Relaxed structures: Pnma La2TiO5(100) on I-42d CuInS2(110)

2 cells of La2TiO5(100) on 2 of CuInS2(110), with [010] along [1-10]; the film is strained by −0.8% and −2.4% in the plane and +1.6% along its normal. The learned potential PET-MAD placed the film on the substrate, for up to three pairs of terminations. DFT then relaxed up to 6 Å on each side of the interface, with the rest of the substrate held and the rest of the film rigid, and the same atoms of each slab alone.

The interface (24 Cu, 24 In, 32 La, 80 O, 48 S and 16 Ti atoms), relaxed in r2SCAN+rVV10:
224
Lattice="4.4591 6.3681 0 -9.0945 6.3681 0 0 0 57.6" pbc="T T F"
S 1.046 3.769 6.636
S -1.272 10.137 6.636
S -1.075 0.843 6.76
S -3.393 7.211 6.76
Cu -0.854 2.984 7.436
In -5.427 5.997 7.368
In 1.35 5.997 7.368
Cu -3.172 9.352 7.436
Cu -4.719 3.312 8.618
Cu 2.058 3.312 8.618
S -2.435 3.916 8.705
S -4.753 10.284 8.705
In -9.027 6.399 8.785
In -2.251 6.399 8.785
S -6.765 7.344 8.925
S 0.012 7.344 8.925
S -5.639 4.064 10.611
S 1.138 4.064 10.611
In -1.183 3.179 10.72
Cu -5.688 6.367 10.72
Cu 1.089 6.367 10.72
In -3.501 9.547 10.72
S -3.504 7.072 10.845
S 3.273 7.072 10.845
S -6.908 7.072 12.556
S -0.131 7.072 12.556
Cu 0 0 12.669
In -4.547 3.184 12.669
In 2.229 3.184 12.669
Cu -2.318 6.368 12.669
S -2.231 4.072 12.782
S -4.549 10.441 12.782
S -1.072 0.888 14.5
S -3.39 7.256 14.5
Cu -1.159 3.184 14.613
In -5.706 6.368 14.613
In 1.071 6.368 14.613
Cu -3.477 9.552 14.613
S 1.028 3.888 14.726
S -1.29 10.256 14.726
S -2.36 3.888 16.444
S -4.678 10.256 16.444
In 0 0 16.556
Cu -4.547 3.184 16.556
Cu 2.23 3.184 16.556
In -2.318 6.368 16.556
S -6.778 7.256 16.669
S -0.001 7.257 16.669
S -5.619 4.072 18.387
S 1.157 4.073 18.387
In -1.159 3.184 18.5
Cu -5.706 6.368 18.5
Cu 1.071 6.368 18.5
In -3.477 9.552 18.5
S -3.519 7.072 18.613
S 3.257 7.072 18.613
S -6.908 7.072 20.331
S -0.131 7.072 20.331
Cu 0 0 20.443
In -4.547 3.184 20.443
In 2.23 3.184 20.443
Cu -2.318 6.368 20.443
S -2.231 4.072 20.556
S -4.549 10.441 20.556
S -1.072 0.888 22.274
S -3.39 7.256 22.274
Cu -1.159 3.184 22.387
In -5.706 6.368 22.387
In 1.071 6.368 22.387
Cu -3.477 9.552 22.387
S 1.028 3.888 22.5
S -1.29 10.256 22.5
S -2.363 3.898 24.212
S -4.696 10.256 24.188
Cu -4.548 3.2 24.343
In -9.074 6.361 24.314
Cu -6.84 9.486 24.263
In -2.319 6.39 24.357
S -6.761 7.231 24.471
S 0.012 7.272 24.452
S 1.218 4.055 26.075
S -5.759 4.237 26.055
In -1.061 3.099 26.18
Cu 1.186 6.342 26.215
In -3.577 9.637 26.301
S 3.36 7.01 26.418
S -3.6 7.155 26.357
Cu -5.825 6.521 26.507
In -0.062 9.255 27.645
Cu -2.177 6.304 27.84
S -2.268 3.949 28.111
S 0.035 6.876 28.112
In 2.091 3.322 28.234
Cu 0.02 0.183 28.427
S -6.827 7.225 28.443
S -4.593 10.526 28.445
O -0.739 9.672 29.546
O -3.005 6.389 29.684
O -1.13 1.003 29.889
O 1.099 4.134 29.862
La -6.543 4.862 30.434
La -4.296 7.979 30.382
La -3.291 2.529 30.748
La -1.103 5.742 30.699
Ti -0.606 0.633 31.504
Ti 1.624 3.812 31.544
O -3.041 9.483 31.702
O -5.274 6.32 31.752
O -8.157 5.935 31.88
O -5.945 9.134 31.859
O -0.226 7.513 32.04
O 0.575 2.209 32.082
O -2.449 4.309 32.063
O 2.793 5.374 32.068
O -5.011 3.765 32.293
O -2.771 6.947 32.375
O -1.915 1.567 32.5
O 0.318 4.753 32.503
Ti -3.882 5.423 32.681
Ti -1.669 8.61 32.671
La -6.817 7.371 33.385
La -4.576 10.553 33.376
La -0.911 3.241 33.846
La 1.325 6.421 33.841
O -4.207 5.562 34.436
O -1.997 8.798 34.422
O -7.517 5.498 34.793
O -5.285 8.678 34.791
O 0.786 2.058 34.995
O 3.019 5.236 34.983
O -2.414 1.937 35.31
O -0.185 5.121 35.31
La -5.826 4.323 35.941
La -3.596 7.507 35.941
La 0.076 0.18 36.383
La 2.305 3.364 36.383
Ti -2.758 2.137 37.057
Ti -0.528 5.321 37.057
O -4.86 6.022 37.305
O -2.63 9.206 37.305
O -4.231 3.187 37.473
O -2.002 6.371 37.473
O -1.659 3.773 37.552
O 0.57 6.957 37.552
O -7.318 5.367 37.802
O -5.089 8.551 37.802
O -7.662 7.963 37.888
O -5.433 11.147 37.888
O -1.428 1.246 38.042
O 0.801 4.43 38.042
Ti -6.18 6.919 38.295
Ti -3.95 10.103 38.295
La -3.36 4.96 38.974
La -1.131 8.144 38.974
La -0.169 2.731 39.408
La 2.06 5.915 39.408
O -5.825 6.7 40.037
O -3.595 9.884 40.037
O -4.855 3.635 40.381
O -2.626 6.819 40.381
O -1.853 3.912 40.559
O 0.377 7.096 40.559
O -0.879 0.845 40.902
O 1.35 4.029 40.902
La -6.542 4.818 41.528
La -4.312 8.002 41.528
La -3.347 2.591 41.968
La -1.117 5.775 41.968
Ti -0.535 0.62 42.646
Ti 1.695 3.804 42.646
O -5.279 6.302 42.888
O -3.049 9.486 42.888
O -8.139 5.956 43.05
O -5.91 9.14 43.05
O 0.613 2.182 43.142
O 2.842 5.366 43.142
O -5.047 3.774 43.388
O -2.818 6.958 43.388
O -2.477 4.362 43.475
O -0.247 7.546 43.475
O -1.846 1.527 43.638
O 0.383 4.712 43.638
Ti -3.956 5.408 43.882
Ti -1.727 8.592 43.882
La -6.783 7.366 44.557
La -4.553 10.55 44.557
La -0.882 3.228 44.999
La 1.348 6.412 44.999
O -4.307 5.623 45.626
O -2.078 8.807 45.626
O -7.515 5.502 45.967
O -5.285 8.686 45.967
O 0.807 2.057 46.212
O 3.036 5.241 46.212
O -2.765 2.15 46.383
O -0.536 5.334 46.383
La -5.797 4.309 47.076
La -3.568 7.493 47.076
La -8.887 6.476 47.67
La -6.657 9.66 47.67
Ti -2.899 2.225 48.155
Ti -0.669 5.409 48.155
O -4.79 5.98 48.396
O -2.561 9.164 48.396
O -1.776 3.805 48.525
O 0.453 6.989 48.525
O -4.346 3.284 48.729
O -2.117 6.468 48.729
O -1.443 1.235 48.884
O 0.786 4.419 48.884
O -7.236 5.325 48.973
O -5.007 8.509 48.973
O -7.646 7.985 49.366
O -5.417 11.169 49.366
Ti -6.007 6.842 49.551
Ti -3.777 10.026 49.551
La -3.355 5.001 50.134
La -1.125 8.185 50.134
La -0.434 2.937 50.259
La 1.796 6.121 50.259
O -0.871 5.193 50.822
O 1.359 8.377 50.822
O -5.18 6.277 50.974
O -2.951 9.46 50.974

The strained slab of Pnma La2TiO5(100) alone (32 La, 80 O and 16 Ti atoms), relaxed in r2SCAN+rVV10:
128
Lattice="4.4591 6.3681 0 -9.0945 6.3681 0 0 0 34.56" pbc="T T F"
O -1.495 1.278 6.774
O 0.794 4.519 6.771
O -4.083 5.447 6.834
O -1.614 8.123 6.958
La -4.055 7.78 7.425
La -6.289 4.773 7.478
La -3.346 2.522 7.65
La -1.072 5.823 7.604
Ti -0.682 0.747 8.219
Ti 1.558 3.937 8.219
O -8.139 5.996 8.377
O -5.941 9.149 8.399
O 0.501 2.272 8.786
O 2.789 5.444 8.822
O -3.048 9.518 8.755
O -2.394 4.283 8.893
O -5.304 6.325 8.957
O -4.965 3.713 9.122
O -0.127 7.466 9.082
O -2.751 6.884 9.229
O -1.933 1.603 9.342
O 0.321 4.79 9.352
Ti -1.648 8.498 9.537
Ti -3.846 5.303 9.594
La -6.933 7.502 10.114
La -4.644 10.62 10.098
La -0.939 3.293 10.673
La 1.345 6.431 10.711
O -1.85 8.675 11.299
O -3.907 5.322 11.365
O -7.5 5.523 11.524
O -5.279 8.685 11.531
O 0.757 2.095 11.818
O 3.048 5.231 11.819
O -2.403 1.943 12.114
O -0.173 5.127 12.114
La -5.814 4.329 12.745
La -3.585 7.513 12.745
La 0.087 0.185 13.187
La 2.317 3.369 13.187
Ti -2.747 2.143 13.861
Ti -0.517 5.327 13.861
O -4.848 6.027 14.108
O -2.619 9.211 14.108
O -4.22 3.192 14.277
O -1.99 6.376 14.277
O -1.648 3.779 14.356
O 0.582 6.963 14.356
O -7.307 5.372 14.606
O -5.077 8.557 14.606
O -7.651 7.968 14.691
O -5.421 11.152 14.691
O -1.417 1.251 14.846
O 0.813 4.435 14.846
Ti -6.169 6.924 15.098
Ti -3.939 10.108 15.098
La -3.349 4.965 15.778
La -1.119 8.149 15.778
La -0.158 2.736 16.212
La 2.072 5.92 16.212
O -5.813 6.705 16.84
O -3.584 9.889 16.84
O -4.844 3.641 17.185
O -2.614 6.825 17.185
O -1.842 3.918 17.363
O 0.388 7.102 17.363
O -0.868 0.851 17.705
O 1.362 4.035 17.705
La -6.53 4.824 18.332
La -4.301 8.008 18.332
La -3.335 2.596 18.772
La -1.106 5.78 18.772
Ti -0.523 0.625 19.45
Ti 1.706 3.809 19.45
O -5.267 6.307 19.692
O -3.038 9.491 19.692
O 0.624 2.187 19.946
O 2.854 5.372 19.946
O -8.128 5.961 19.854
O -5.898 9.145 19.854
O -5.036 3.779 20.192
O -2.806 6.963 20.192
O -2.465 4.367 20.279
O -0.236 7.551 20.279
O -1.835 1.533 20.442
O 0.395 4.717 20.442
Ti -3.945 5.413 20.686
Ti -1.715 8.597 20.686
La -6.771 7.372 21.361
La -4.542 10.556 21.361
La -0.87 3.234 21.803
La 1.36 6.418 21.803
O -4.296 5.628 22.43
O -2.066 8.812 22.43
O -7.503 5.507 22.771
O -5.274 8.691 22.771
O 0.818 2.062 23.016
O 3.048 5.246 23.016
O -2.754 2.155 23.187
O -0.524 5.339 23.187
La -5.786 4.314 23.88
La -3.556 7.498 23.88
La -8.875 6.481 24.474
La -6.646 9.665 24.474
Ti -2.887 2.23 24.959
Ti -0.658 5.414 24.959
O -4.779 5.986 25.2
O -2.549 9.17 25.2
O -1.765 3.81 25.329
O 0.465 6.994 25.329
O -4.335 3.289 25.533
O -2.105 6.473 25.533
O -1.432 1.24 25.688
O 0.798 4.424 25.688
O -7.225 5.33 25.777
O -4.995 8.514 25.777
O -7.635 7.991 26.17
O -5.405 11.175 26.17
Ti -5.995 6.848 26.355
Ti -3.766 10.032 26.355
La -3.343 5.007 26.938
La -1.114 8.191 26.938
La -0.422 2.942 27.063
La 1.807 6.126 27.063
O -0.859 5.199 27.626
O 1.37 8.383 27.626
O -5.169 6.282 27.778
O -2.939 9.466 27.778
